Relaxed structures: P63/mmc WS2(0001) on Pbam Ca2SnO4(010)

2 cells of WS2(0001) on 1 of Ca2SnO4(010), with [11-20] along [001]; the film is strained by +4.8% and +3.2% in the plane and −1.3% along its normal. The learned potential PET-MAD placed the film on the substrate, for up to three pairs of terminations. DFT then relaxed up to 6 Å on each side of the interface, with the rest of the substrate held and the rest of the film rigid, and the same atoms of each slab alone.

The interface (8 Ca, 16 O, 16 S, 4 Sn and 8 W atoms), relaxed in r2SCAN+rVV10:
52
Lattice="3.2679 0 0 0 5.7479 0 0 0 56" pbc="T T F"
O 0 1.084 7.085
Sn 1.633 5.712 7.696
O 0 4.421 8.064
Ca 0 2.467 9.266
O 1.632 0.795 9.521
O 1.632 3.655 10.533
Ca 3.267 5.342 10.718
O 0 1.569 11.964
Sn 1.634 2.874 12.406
O 0 4.179 12.881
Ca 0 0.403 14.165
O 1.634 2.088 14.276
O 1.634 4.962 15.376
Ca 0 3.277 15.487
O 0 1.305 16.771
Sn 1.634 0 17.246
O 0 4.443 17.721
Ca 0 2.471 19.005
O 1.634 0.786 19.117
O 1.633 3.658 20.199
Ca 3.267 5.345 20.319
O 3.266 1.578 21.605
Sn 1.632 2.884 22.07
O 3.265 4.186 22.522
Ca 3.264 0.447 23.826
O 1.631 2.152 23.973
Ca 3.264 3.537 24.972
O 1.63 5.044 24.957
S 3.256 0.033 27.539
S 1.622 2.872 27.564
W 1.622 0.96 29.091
W 3.256 3.875 29.067
S 3.256 0.009 30.613
S 1.622 2.899 30.586
S 3.259 1.907 33.698
S 1.625 4.781 33.698
W 1.625 0.946 35.227
W 3.259 3.82 35.227
S 3.257 1.907 36.757
S 1.623 4.781 36.757
S 1.624 0.941 39.829
S 3.258 3.815 39.829
W 3.259 1.903 41.355
W 1.625 4.777 41.355
S 1.625 0.94 42.881
S 3.259 3.814 42.881
S 3.264 1.935 45.949
S 1.63 4.809 45.949
W 1.629 0.971 47.478
W 3.264 3.845 47.478
S 3.264 1.933 49.008
S 1.63 4.807 49.008

The slab of Pbam Ca2SnO4(010) alone (8 Ca, 16 O and 4 Sn atoms), relaxed in r2SCAN+rVV10:
28
Lattice="3.2679 0 0 0 5.7479 0 0 0 32" pbc="T T F"
O 0 1.084 7.068
Sn 1.633 5.712 7.68
O 0 4.421 8.047
Ca 0 2.467 9.25
O 1.632 0.795 9.504
O 1.632 3.655 10.516
Ca 3.267 5.342 10.701
O 0 1.569 11.948
Sn 1.634 2.874 12.39
O 0 4.179 12.865
Ca 0 0.403 14.148
O 1.634 2.088 14.26
O 1.634 4.962 15.359
Ca 0 3.277 15.471
O 0 1.305 16.755
Sn 1.634 0 17.23
O 0 4.443 17.705
Ca 0 2.471 18.988
O 1.634 0.786 19.1
O 1.634 3.659 20.183
Ca 0 5.346 20.301
O 0 1.583 21.595
Sn 1.634 2.888 22.055
O 0 4.191 22.502
Ca 0 0.46 23.814
O 1.634 2.168 23.966
Ca 0 3.579 24.923
O 1.634 5.051 24.942

The strained slab of P63/mmc WS2(0001) alone (16 S and 8 W atoms), relaxed in r2SCAN+rVV10:
24
Lattice="3.2679 0 0 0 5.7479 0 0 0 34.56" pbc="T T F"
S 3.25 0.032 6.573
S 1.616 2.905 6.571
W 1.617 0.996 8.094
W 3.251 3.865 8.094
S 3.251 0.032 9.614
S 1.617 2.906 9.615
S 3.253 1.937 12.627
S 1.619 4.811 12.627
W 1.619 0.975 14.157
W 3.253 3.849 14.157
S 3.251 1.937 15.686
S 1.617 4.811 15.686
S 1.618 0.971 18.758
S 3.252 3.845 18.758
W 3.252 1.932 20.285
W 1.618 4.806 20.285
S 1.619 0.97 21.811
S 3.252 3.844 21.811
S 3.258 1.964 24.879
S 1.624 4.838 24.879
W 1.623 1.001 26.407
W 3.257 3.875 26.407
S 3.258 1.962 27.937
S 1.624 4.836 27.937

The interface (8 Ca, 16 O, 16 S, 4 Sn and 8 W atoms), relaxed in r2SCAN+rVV10:
52
Lattice="3.2679 0 0 0 5.7479 0 0 0 56" pbc="T T F"
O 1.631 3.879 7.049
Ca 3.266 5.237 7.286
O 0 1.515 8.355
Sn 1.634 2.851 8.785
O 3.267 4.139 9.365
Ca 0.001 0.41 10.606
O 1.634 2.075 10.667
O 1.633 4.96 11.784
Ca 0 3.277 11.88
O 0 1.305 13.163
Sn 1.634 0 13.639
O 0 4.443 14.114
Ca 0 2.471 15.397
O 1.634 0.786 15.509
O 1.634 3.66 16.608
Ca 0 5.345 16.72
O 0 1.569 18.003
Sn 1.634 2.874 18.479
O 0 4.179 18.954
Ca 0.001 0.41 20.258
O 1.635 2.091 20.339
Ca 0.002 3.289 21.515
O 1.636 4.96 21.466
O 0.003 1.284 22.776
Sn 1.637 5.74 23.345
O 0.003 4.413 23.778
Ca 0.004 2.409 24.869
O 1.639 1.012 25.079
S 0.012 0.253 27.474
S 1.646 3.172 27.484
W 0.013 2.164 28.989
W 1.646 5.079 29.018
S 0.013 0.284 30.543
S 1.647 3.137 30.51
S 0.016 2.175 33.635
S 1.65 5.049 33.635
W 0.016 0.263 35.164
W 1.65 3.137 35.164
S 0.015 2.175 36.694
S 1.649 5.05 36.694
S 0.015 0.268 39.766
S 1.649 3.142 39.766
W 0.016 2.18 41.292
W 1.65 5.054 41.292
S 0.016 0.269 42.818
S 1.65 3.143 42.818
S 0.021 2.148 45.886
S 1.655 5.022 45.886
W 0.021 0.237 47.415
W 1.655 3.111 47.415
S 0.021 2.15 48.945
S 1.655 5.024 48.945

The slab of Pbam Ca2SnO4(010) alone (8 Ca, 16 O and 4 Sn atoms), relaxed in r2SCAN+rVV10:
28
Lattice="3.2679 0 0 0 5.7479 0 0 0 32" pbc="T T F"
O 1.631 3.879 6.987
Ca 3.266 5.237 7.224
O 0 1.515 8.293
Sn 1.634 2.851 8.723
O 3.267 4.139 9.303
Ca 0.001 0.41 10.544
O 1.634 2.075 10.605
O 1.633 4.96 11.722
Ca 0 3.277 11.818
O 0 1.305 13.101
Sn 1.634 0 13.577
O 0 4.443 14.052
Ca 0 2.471 15.335
O 1.634 0.786 15.447
O 1.634 3.66 16.547
Ca 0 5.345 16.658
O 0 1.569 17.942
Sn 1.634 2.874 18.417
O 0 4.179 18.892
Ca 0 0.41 20.196
O 1.634 2.091 20.277
Ca 0 3.291 21.445
O 1.634 4.958 21.406
O 0 1.275 22.703
Sn 1.634 5.735 23.287
O 3.267 4.405 23.715
Ca 3.267 2.375 24.77
O 1.633 1.02 25.017

The interface (8 Ca, 16 O, 16 S, 4 Sn and 8 W atoms), relaxed in r2SCAN+rVV10:
52
Lattice="3.2679 0 0 0 5.7479 0 0 0 56" pbc="T T F"
O 1.634 0.706 7.221
Ca 0.001 2.175 7.223
O 1.634 3.589 8.2
Ca 0.001 5.294 8.348
O 3.267 1.556 9.669
Sn 1.634 2.86 10.105
O 0 4.165 10.579
Ca 0 0.403 11.862
O 1.634 2.088 11.973
O 1.634 4.962 13.073
Ca 0 3.277 13.184
O 0 1.305 14.468
Sn 1.634 0 14.943
O 0 4.443 15.418
Ca 0 2.471 16.702
O 1.634 0.786 16.814
O 1.634 3.66 17.913
Ca 0 5.345 18.024
O 0 1.569 19.308
Sn 1.634 2.874 19.783
O 0 4.176 20.226
Ca 3.268 0.402 21.467
O 1.634 2.094 21.662
O 1.633 4.973 22.656
Ca 3.267 3.278 22.916
O 3.267 1.325 24.174
Sn 1.633 0.032 24.493
O 3.267 4.602 25.004
S 1.625 0.238 27.49
S 3.259 3.089 27.482
W 1.625 2.144 29.016
W 3.259 5.003 28.995
S 1.625 0.219 30.518
S 3.259 3.106 30.537
S 3.259 1.215 33.619
S 1.625 4.089 33.619
W 1.626 2.176 35.149
W 3.26 5.05 35.149
S 3.258 1.215 36.678
S 1.624 4.089 36.678
S 1.625 2.181 39.75
S 3.258 5.055 39.75
W 3.259 1.219 41.277
W 1.625 4.093 41.277
S 1.625 2.182 42.803
S 3.259 5.056 42.803
S 3.264 1.187 45.871
S 1.63 4.061 45.871
W 1.63 2.151 47.399
W 3.264 5.025 47.399
S 3.264 1.189 48.929
S 1.63 4.063 48.929
